Relaxed surfaces of Ca2GeO4 (Fd-3m)

Miller indices refer to the conventional cell with roughly a = 8.9 Å. A slab's termination, or an adsorbate's site, needn't be the most stable one. Unless it was free, the lattice is the bulk crystal's, which may come from another functional.

A (100) slab (24 Ca, 12 Ge and 48 O atoms), relaxed in r2SCAN+rVV10:
84
Lattice="6.3293 0 0 0 12.6585 0 0 0 28.4464" pbc="T T F"
O 3.352 3.341 7.534
O 2.977 9.67 7.534
O 4.256 5.979 7.869
O 2.073 12.309 7.869
Ca 3.411 1.314 8.02
Ca 2.919 7.644 8.02
Ge 3.469 4.616 8.662
Ge 2.861 10.945 8.662
O 1.812 4.852 9.421
O 4.517 11.181 9.421
Ca 5.967 6.32 9.504
Ca 0.362 12.649 9.504
Ca 0.171 3.009 9.732
Ca 6.159 9.338 9.732
O 1.952 1.633 9.841
O 4.377 7.962 9.841
O 4.738 1.487 9.891
O 4.806 4.457 9.9
O 1.592 7.816 9.891
O 1.524 10.786 9.9
Ge 3.305 1.599 10.99
Ge 3.025 7.928 10.99
Ca 1.644 4.856 11.781
Ca 4.685 11.185 11.781
O 3.122 0.11 11.942
O 3.207 6.439 11.942
O 0.033 0.133 11.97
O 0.151 3.016 12.022
O 3.211 3.08 11.953
O 6.296 6.462 11.97
O 6.178 9.345 12.022
O 3.118 9.41 11.953
Ca 4.889 4.663 12.143
Ca 1.44 10.992 12.143
Ge 0.038 1.555 13.055
Ge 6.291 7.885 13.055
O 4.86 1.614 14.013
O 1.469 7.943 14.013
Ca 3.165 0 14.223
O 1.417 1.523 14.197
Ca 3.009 3.165 14.223
O 1.417 4.806 14.249
Ca 3.165 6.329 14.223
O 4.912 7.852 14.197
Ca 3.32 9.494 14.223
O 4.912 11.135 14.249
O 4.86 4.716 14.434
O 1.469 11.045 14.434
Ge 0.038 4.774 15.392
Ge 6.291 11.103 15.392
Ca 4.889 1.667 16.303
Ca 1.44 7.996 16.303
O 0.151 3.314 16.424
O 6.178 9.643 16.424
O 3.211 3.249 16.493
O 0.033 6.196 16.477
O 3.122 6.219 16.504
O 3.118 9.578 16.493
O 3.207 12.548 16.504
O 6.296 12.525 16.477
Ca 1.644 1.473 16.665
Ca 4.685 7.802 16.665
Ge 3.305 4.731 17.456
Ge 3.025 11.06 17.456
O 4.806 1.872 18.547
O 1.524 8.202 18.547
O 1.952 4.696 18.606
O 4.738 4.842 18.556
O 4.377 11.026 18.606
O 1.592 11.172 18.556
Ca 0.171 3.321 18.715
Ca 6.159 9.65 18.715
Ca 5.967 0.009 18.942
Ca 0.362 6.339 18.942
O 1.812 1.478 19.026
O 4.517 7.807 19.026
Ge 3.469 1.713 19.784
Ge 2.861 8.043 19.784
Ca 3.411 5.015 20.427
Ca 2.919 11.344 20.427
O 4.256 0.35 20.577
O 2.073 6.679 20.577
O 3.352 2.988 20.912
O 2.977 9.317 20.912

A (111) slab (16 Ca, 8 Ge and 32 O atoms), relaxed in r2SCAN+rVV10 with the first 26 atoms held:
56
Lattice="6.3293 0 0 0 10.9626 0 0 0 25.3556" pbc="T T F"
Ge 1.582 0.914 10.74
Ge 4.747 6.395 10.74
O 4.747 2.741 11.237
O 1.582 8.222 11.237
O 0.121 0.07 11.336
O 3.043 0.07 11.336
O 1.582 2.6 11.336
O 3.286 5.551 11.336
O 6.208 5.551 11.336
O 4.747 8.082 11.336
Ca 4.747 0.914 12.678
Ca 0 3.654 12.678
Ca 3.165 3.654 12.678
Ca 1.582 6.395 12.678
Ca 0 9.136 12.678
Ca 3.165 9.136 12.678
O 0.121 1.757 14.019
O 3.043 1.757 14.019
O 4.747 4.708 14.019
O 3.286 7.238 14.019
O 6.208 7.238 14.019
O 1.582 10.189 14.019
O 1.582 4.568 14.119
O 4.747 10.049 14.119
Ge 1.582 0.914 14.616
Ge 4.747 6.395 14.616
Ca 0.345 1.751 7.825
Ca 5.037 8.108 7.846
Ca 3.597 5.172 8.029
O 5.644 3.632 8.56
O 4.779 1.125 8.716
O 1.882 6.5 8.694
O 3.253 8.882 8.773
O 0.338 8.984 8.761
O 2.905 3.383 8.871
O 1.646 0.808 9.031
O 5.024 6.357 9.006
Ge 1.764 8.166 9.432
Ge 4.407 2.657 9.489
Ca 1.077 4.58 9.752
Ca 4.741 10.228 9.924
Ca 2.232 8.69 15.617
Ca 4.218 2.694 15.671
Ge 1.147 4.63 15.837
Ge 5.114 10.223 15.897
O 2.047 0.86 16.285
O 4.569 6.274 16.36
O 0.327 9.492 16.412
O 6.104 3.799 16.538
O 5.154 0.864 16.608
O 1.327 6.267 16.663
O 2.448 3.77 16.79
O 4.072 9.092 16.803
Ca 5.898 7.712 17.193
Ca 0.632 1.905 17.342
Ca 3.131 5.568 17.651

A (111) slab (16 Ca, 8 Ge and 32 O atoms), relaxed in r2SCAN+rVV10 with the first 26 atoms held:
56
Lattice="6.3293 0 0 0 10.9626 0 0 0 25.3556" pbc="T T F"
Ge 1.582 0.914 10.74
Ge 4.747 6.395 10.74
O 4.747 2.741 11.237
O 1.582 8.222 11.237
O 0.121 0.07 11.336
O 3.043 0.07 11.336
O 1.582 2.6 11.336
O 3.286 5.551 11.336
O 6.208 5.551 11.336
O 4.747 8.082 11.336
Ca 4.747 0.914 12.678
Ca 0 3.654 12.678
Ca 3.165 3.654 12.678
Ca 1.582 6.395 12.678
Ca 0 9.136 12.678
Ca 3.165 9.136 12.678
O 0.121 1.757 14.019
O 3.043 1.757 14.019
O 4.747 4.708 14.019
O 3.286 7.238 14.019
O 6.208 7.238 14.019
O 1.582 10.189 14.019
O 1.582 4.568 14.119
O 4.747 10.049 14.119
Ge 1.582 0.914 14.616
Ge 4.747 6.395 14.616
Ca 2.089 2.534 7.856
Ca 5.585 5.355 8.015
Ca 0.453 10.494 8.082
O 2.246 9.099 8.536
O 3.819 3.549 8.598
O 5.071 0.973 8.708
O 0.217 3.422 8.728
O 1.047 6.455 8.722
O 1.849 0.882 9.003
O 5.962 8.798 8.966
O 4.197 6.393 9.088
Ge 5.074 2.563 9.467
Ge 1.171 8.062 9.467
Ca 4.066 9.758 9.669
Ca 2.075 4.835 9.76
Ca 5.24 2.473 15.595
Ca 0.902 8.513 15.687
Ge 1.909 4.746 15.889
Ge 4.336 10.209 15.888
O 1.032 0.915 16.268
O 5.013 6.426 16.352
O 2.797 9.473 16.39
O 4.212 0.853 16.633
O 3.382 3.887 16.628
O 1.906 6.335 16.648
O 0.654 3.759 16.757
O 5.411 9.172 16.819
Ca 2.421 1.953 17.341
Ca 3.618 7.777 17.274
Ca 5.254 4.774 17.499

A (100) slab (40 Ca, 20 Ge and 80 O atoms), relaxed in r2SCAN+rVV10 with the first 52 atoms held:
140
Lattice="6.3293 0 0 0 12.6585 0 0 0 37.3973" pbc="T T F"
O 1.461 4.747 14.309
O 4.868 4.747 14.309
O 1.461 11.076 14.309
O 4.868 11.076 14.309
Ge 0 4.747 15.342
Ge 0 11.076 15.342
O 0 3.286 16.375
O 0 6.208 16.375
O 0 9.615 16.375
O 0 12.537 16.375
Ca 1.582 1.582 16.461
Ca 4.747 1.582 16.461
O 3.165 3.286 16.547
O 3.165 6.208 16.547
Ca 1.582 7.912 16.461
Ca 4.747 7.912 16.461
O 3.165 9.615 16.547
O 3.165 12.537 16.547
Ge 3.165 4.747 17.58
Ge 3.165 11.076 17.58
O 1.704 4.747 18.613
O 4.625 4.747 18.613
O 1.704 11.076 18.613
O 4.625 11.076 18.613
Ca 0 0 18.699
Ca 0 3.165 18.699
Ca 0 6.329 18.699
Ca 0 9.494 18.699
O 1.704 1.582 18.785
O 4.625 1.582 18.785
O 1.704 7.912 18.785
O 4.625 7.912 18.785
Ge 3.165 1.582 19.818
Ge 3.165 7.912 19.818
O 3.165 0.121 20.851
O 3.165 3.043 20.851
Ca 1.582 4.747 20.936
Ca 4.747 4.747 20.936
O 3.165 6.451 20.851
O 3.165 9.372 20.851
Ca 1.582 11.076 20.936
Ca 4.747 11.076 20.936
O 0 0.121 21.022
O 0 3.043 21.022
O 0 6.451 21.022
O 0 9.372 21.022
Ge 0 1.582 22.055
Ge 0 7.912 22.055
O 1.461 1.582 23.088
O 4.868 1.582 23.088
O 1.461 7.912 23.088
O 4.868 7.912 23.088
O 3.153 3.402 7.506
O 3.177 9.731 7.506
O 4.195 5.994 7.839
O 2.135 12.324 7.839
Ca 3.383 1.388 7.996
Ca 2.946 7.718 7.996
Ge 3.394 4.649 8.648
Ge 2.935 10.978 8.648
Ca 5.986 6.302 9.447
Ca 0.343 12.631 9.447
O 1.765 4.866 9.475
O 4.565 11.196 9.475
O 4.731 1.503 9.847
Ca 0.177 3.003 9.754
O 4.785 4.45 9.823
O 1.598 7.832 9.847
Ca 6.152 9.332 9.754
O 1.545 10.779 9.823
O 1.942 1.606 9.851
O 4.387 7.935 9.851
Ge 3.317 1.591 10.977
Ge 3.013 7.92 10.977
O 3.172 0.11 11.944
O 3.218 3.073 11.941
Ca 1.597 4.833 11.853
O 3.157 6.439 11.944
O 3.111 9.402 11.941
Ca 4.732 11.162 11.853
O 0.029 0.154 11.975
O 0.094 3.032 12.036
Ca 4.831 4.725 12.046
O 6.301 6.483 11.975
O 6.235 9.362 12.036
Ca 1.498 11.054 12.046
Ge 0.04 1.57 13.071
Ge 6.289 7.899 13.071
O 1.48 1.558 14.134
O 4.898 1.586 14.098
O 1.431 7.915 14.098
O 4.849 7.888 14.134
Ca 3.142 3.171 14.222
Ca 3.139 6.314 14.24
Ca 3.187 9.5 14.222
Ca 3.19 12.644 14.24
Ca 3.19 0.015 23.157
Ca 3.187 3.158 23.175
Ca 3.139 6.344 23.157
Ca 3.142 9.487 23.175
O 1.431 4.743 23.299
O 4.849 4.771 23.263
O 1.48 11.1 23.263
O 4.898 11.072 23.299
Ge 6.289 4.759 24.327
Ge 0.04 11.089 24.327
Ca 1.498 1.604 25.351
O 6.235 3.297 25.362
O 6.301 6.175 25.423
Ca 4.831 7.933 25.351
O 0.094 9.626 25.362
O 0.029 12.505 25.423
Ca 4.732 1.497 25.545
O 3.111 3.256 25.456
O 3.157 6.219 25.453
Ca 1.597 7.826 25.545
O 3.218 9.585 25.456
O 3.172 12.549 25.453
Ge 3.013 4.738 26.421
Ge 3.317 11.068 26.421
O 4.387 4.723 27.546
O 1.942 11.053 27.546
O 1.545 1.879 27.574
Ca 6.152 3.326 27.643
O 1.598 4.827 27.55
O 4.785 8.209 27.574
Ca 0.177 9.656 27.643
O 4.731 11.156 27.55
O 4.565 1.463 27.922
O 1.765 7.792 27.922
Ca 0.343 0.028 27.951
Ca 5.986 6.357 27.951
Ge 2.935 1.681 28.749
Ge 3.394 8.01 28.749
Ca 2.946 4.941 29.402
Ca 3.383 11.27 29.402
O 2.135 0.335 29.558
O 4.195 6.664 29.558
O 3.177 2.927 29.891
O 3.153 9.257 29.891
